Relaxed surfaces of U2ZnGa3 (P63/mmc)

Miller indices refer to the conventional cell with roughly a = 5.6 Å, c = 8.3 Å. A slab's termination, or an adsorbate's site, needn't be the most stable one. Unless it was free, the lattice is the bulk crystal's, which may come from another functional.

A (11-20) slab (24 Ga, 16 U and 8 Zn atoms), relaxed in r2SCAN:
48
Lattice="8.2147 0 0 0 9.8212 0 0 0 26.6386" pbc="T T F"
Ga 6.161 0.765 7.903
Ga 2.053 9.056 7.903
Ga 6.161 3.229 8.949
Ga 2.054 6.592 8.949
U 0.703 1.642 9.102
U 3.404 1.642 9.103
U 4.81 8.179 9.102
U 7.512 8.179 9.103
Zn 0 4.91 9.269
Zn 4.108 4.911 9.269
Ga 6.161 0.873 10.491
Ga 2.054 4.046 10.49
Ga 6.161 5.775 10.49
Ga 2.054 8.948 10.491
Zn 0 0 11.899
Zn 4.107 0 11.899
Ga 2.054 1.69 11.884
U 4.867 3.269 11.923
U 7.455 3.269 11.923
U 0.76 6.552 11.923
U 3.347 6.552 11.923
Ga 6.161 8.131 11.884
Ga 2.054 4.066 13.233
Ga 6.161 5.755 13.233
Ga 6.161 0.844 13.406
Ga 2.054 8.977 13.406
U 0.76 1.641 14.716
U 3.347 1.641 14.716
Zn 0 4.911 14.74
Zn 4.107 4.911 14.74
U 4.867 8.18 14.716
U 7.455 8.18 14.716
Ga 6.161 3.22 14.754
Ga 2.054 6.601 14.754
Ga 6.161 0.864 16.149
Ga 2.054 4.037 16.148
Ga 6.161 5.784 16.148
Ga 2.054 8.957 16.149
Zn 0 0 17.369
Zn 4.108 0 17.369
U 4.81 3.269 17.536
U 7.512 3.269 17.535
U 0.703 6.552 17.536
U 3.404 6.553 17.535
Ga 2.054 1.682 17.689
Ga 6.161 8.139 17.689
Ga 2.053 4.146 18.736
Ga 6.161 5.675 18.736

A (10-10) slab (18 Ga, 12 U and 6 Zn atoms, net moment 0.3 μB), relaxed in r2SCAN with the first 12 atoms held:
36
Lattice="5.6702 0 0 0 8.2147 0 0 0 29.3685" pbc="T T F"
Ga 1.478 2.054 12.621
Ga 4.192 2.054 12.621
Zn 0 0 13.474
Zn 0 4.107 13.474
Ga 1.478 6.161 14.328
Ga 4.192 6.161 14.328
U 2.835 0.76 15.111
U 2.835 3.347 15.111
Ga 0 2.054 15.181
U 0 4.867 16.748
Ga 2.835 6.161 16.678
U 0 7.455 16.748
Ga 1.56 2.032 7.895
Ga 4.111 2.032 7.895
Zn 2.835 4.146 8.768
Zn 2.835 8.132 8.769
Ga 1.326 6.139 9.38
Ga 4.344 6.139 9.38
U 0 0.709 10.137
U 0 3.364 10.134
Ga 2.835 2.033 10.394
Ga 0 6.157 11.739
U 2.835 4.868 11.891
U 2.835 7.446 11.888
Ga 1.355 2.064 17.535
Ga 4.315 2.064 17.535
Zn 2.835 0.033 18.376
Zn 2.835 4.081 18.385
Ga 1.345 6.168 19.218
Ga 4.326 6.168 19.218
U 0 0.738 19.981
U 0 3.336 19.998
Ga 2.835 2.057 20.249
U 2.835 4.855 21.467
U 2.835 7.498 21.488
Ga 0 6.179 21.681

A (20-21) slab (30 Ga, 20 U and 10 Zn atoms, net moment 0.5 μB), relaxed in r2SCAN with the first 20 atoms held:
60
Lattice="5.6702 0 0 2.8351 17.1475 0 0 0 26.5725" pbc="T T F"
Zn 5.67 15.741 11.239
Ga 2.835 4.986 11.367
U 2.835 10.609 11.413
Ga 4.192 13.529 11.468
Ga 7.149 13.529 11.468
U 5.67 6.205 11.805
Zn 2.835 2.529 12.415
U 2.835 16.001 13.025
Ga 4.314 8.676 13.361
Ga 7.027 8.676 13.361
U 5.67 11.597 13.417
Ga 2.835 0.073 13.463
Zn 2.835 6.464 13.591
Ga 2.835 12.856 13.72
U 5.67 1.332 13.766
Ga 1.357 4.252 13.821
Ga 4.314 4.252 13.821
U 5.67 14.076 14.158
Zn 2.835 10.4 14.767
U 5.67 6.724 15.377
Zn 5.665 3.836 8.177
U 2.827 0.129 8.467
Ga 5.661 1.341 8.529
Ga 4.298 10.052 8.74
Ga 7.043 10.063 8.727
U 2.834 12.868 8.792
Zn 5.675 7.82 9.039
Ga 5.668 14.304 8.974
U 2.834 2.727 9.095
Ga 1.524 5.664 9.091
Ga 4.131 5.665 9.083
U 2.828 15.448 9.471
Zn 5.672 11.872 10.061
U 2.834 8.093 10.622
Ga 1.332 0.824 10.992
Ga 4.334 0.818 10.99
U 5.669 3.734 11.14
Ga 5.673 9.376 11.164
Ga 4.299 16.536 15.721
Ga 7.028 16.532 15.723
U 2.831 2.314 15.765
Ga 2.837 7.944 15.776
Zn 2.831 14.335 15.919
Ga 5.667 3.539 16.008
U 5.673 9.212 16.139
Ga 4.322 12.119 16.176
Ga 7.015 12.112 16.172
U 2.831 4.822 16.527
Zn 5.664 1.055 17.122
U 5.661 14.655 17.722
Ga 1.515 7.288 18.014
Ga 4.154 7.291 18.018
Zn 5.674 5.093 18.116
U 2.834 10.186 18.093
Ga 2.828 15.751 18.222
U 2.829 0.077 18.388
Ga 4.284 2.882 18.445
Ga 1.381 2.87 18.456
Ga 5.669 11.524 18.51
U 2.83 12.767 18.702

A (21-30) slab (36 Ga, 24 U and 12 Zn atoms, net moment 0.2 μB), relaxed in r2SCAN with the first 30 atoms held:
72
Lattice="8.2147 0 0 0 15.0021 0 0 0 27.6871" pbc="T T F"
Ga 2.054 4.799 11.745
Ga 2.054 12.392 11.665
Zn 0 10.716 11.988
Zn 4.107 10.716 11.988
Ga 6.161 1.63 12.23
Ga 6.161 9.039 12.31
U 0.76 7.501 12.606
U 3.347 7.501 12.606
Ga 2.054 14.956 12.553
U 4.867 4.286 13.225
U 7.455 4.286 13.225
Ga 6.161 11.833 13.278
Ga 2.054 2.748 13.521
Ga 2.054 10.157 13.601
Zn 0 1.072 13.844
Zn 4.107 1.072 13.844
Ga 6.161 6.988 14.086
Ga 6.161 14.397 14.166
Ga 2.054 5.312 14.409
U 0.76 12.859 14.462
U 3.347 12.859 14.462
Ga 6.161 2.189 15.134
U 4.867 9.644 15.081
U 7.455 9.644 15.081
Ga 2.054 8.106 15.377
Ga 2.054 0.513 15.457
Zn 0 6.429 15.7
Zn 4.107 6.429 15.7
Ga 6.161 12.346 15.942
Ga 6.161 4.753 16.022
Ga 6.178 10.777 7.925
Ga 2.068 9.277 8.195
Ga 6.169 13.283 8.761
U 0.734 11.836 8.978
U 3.396 11.833 8.999
U 4.818 8.593 9.529
U 7.531 8.605 9.538
Ga 6.171 1.061 9.697
Ga 2.063 7.009 9.689
Ga 2.064 14.494 9.873
Ga 6.171 3.685 10.311
Zn 0.02 5.396 10.318
Zn 4.105 5.408 10.312
Ga 6.16 11.266 10.488
U 0.723 2.14 10.765
U 3.406 2.143 10.771
Ga 2.055 9.594 10.764
Ga 6.173 6.491 11.349
U 4.855 13.936 11.408
U 7.473 13.932 11.406
U 3.343 3.231 16.244
U 0.763 3.225 16.255
Ga 2.047 10.667 16.306
Ga 6.158 7.569 16.917
U 4.821 14.979 16.921
U 7.514 14.975 16.906
Ga 2.052 5.865 17.247
Ga 2.049 13.403 17.295
Zn 8.198 11.733 17.359
Zn 4.117 11.751 17.355
Ga 6.158 2.654 17.928
Ga 6.155 10.182 17.985
Ga 2.052 0.855 18.107
U 0.693 8.596 18.126
U 3.4 8.593 18.116
U 4.818 5.412 18.735
U 7.504 5.408 18.754
Zn 0.18 2.311 19.001
Zn 3.906 2.301 19.005
Ga 2.046 4.001 19.219
Ga 6.137 7.992 19.482
Ga 2.069 6.522 19.773

A (10-11) slab (18 Ga, 12 U and 6 Zn atoms, net moment 0.7 μB), relaxed in r2SCAN with the first 12 atoms held:
36
Lattice="5.6702 0 0 2.8351 9.5705 0 0 0 27.2933" pbc="T T F"
U 5.67 9.549 11.925
Ga 5.67 1.125 12.528
U 5.67 4.344 12.627
Zn 2.835 8.057 12.94
U 2.835 2.199 13.252
Ga 2.835 5.418 13.352
U 5.67 6.565 13.955
Ga 4.314 9.382 14.726
Ga 7.027 9.382 14.726
Zn 5.67 2.012 15.047
Ga 1.478 4.212 15.368
Ga 4.192 4.212 15.368
U 5.687 2.258 7.883
Ga 2.828 3.612 8.261
U 2.84 6.741 8.52
Zn 2.841 0.944 8.758
Ga 5.673 7.925 8.903
U 5.659 4.649 9.034
U 2.833 9.041 9.744
Ga 1.374 2.336 10.524
Ga 4.299 2.332 10.521
Zn 2.833 4.536 10.839
Ga 4.333 6.747 11.14
Ga 7.003 6.741 11.14
U 2.836 7.042 16.153
Ga 5.671 8.179 16.656
U 2.836 1.883 16.885
Zn 5.671 5.52 17.135
Ga 5.671 2.928 17.534
U 2.836 9.3 17.474
U 2.835 4.205 18.173
Ga 4.299 6.958 18.861
Ga 7.044 6.959 18.861
Zn 5.671 9.145 19.085
Ga 1.31 1.7 19.514
Ga 4.362 1.698 19.515
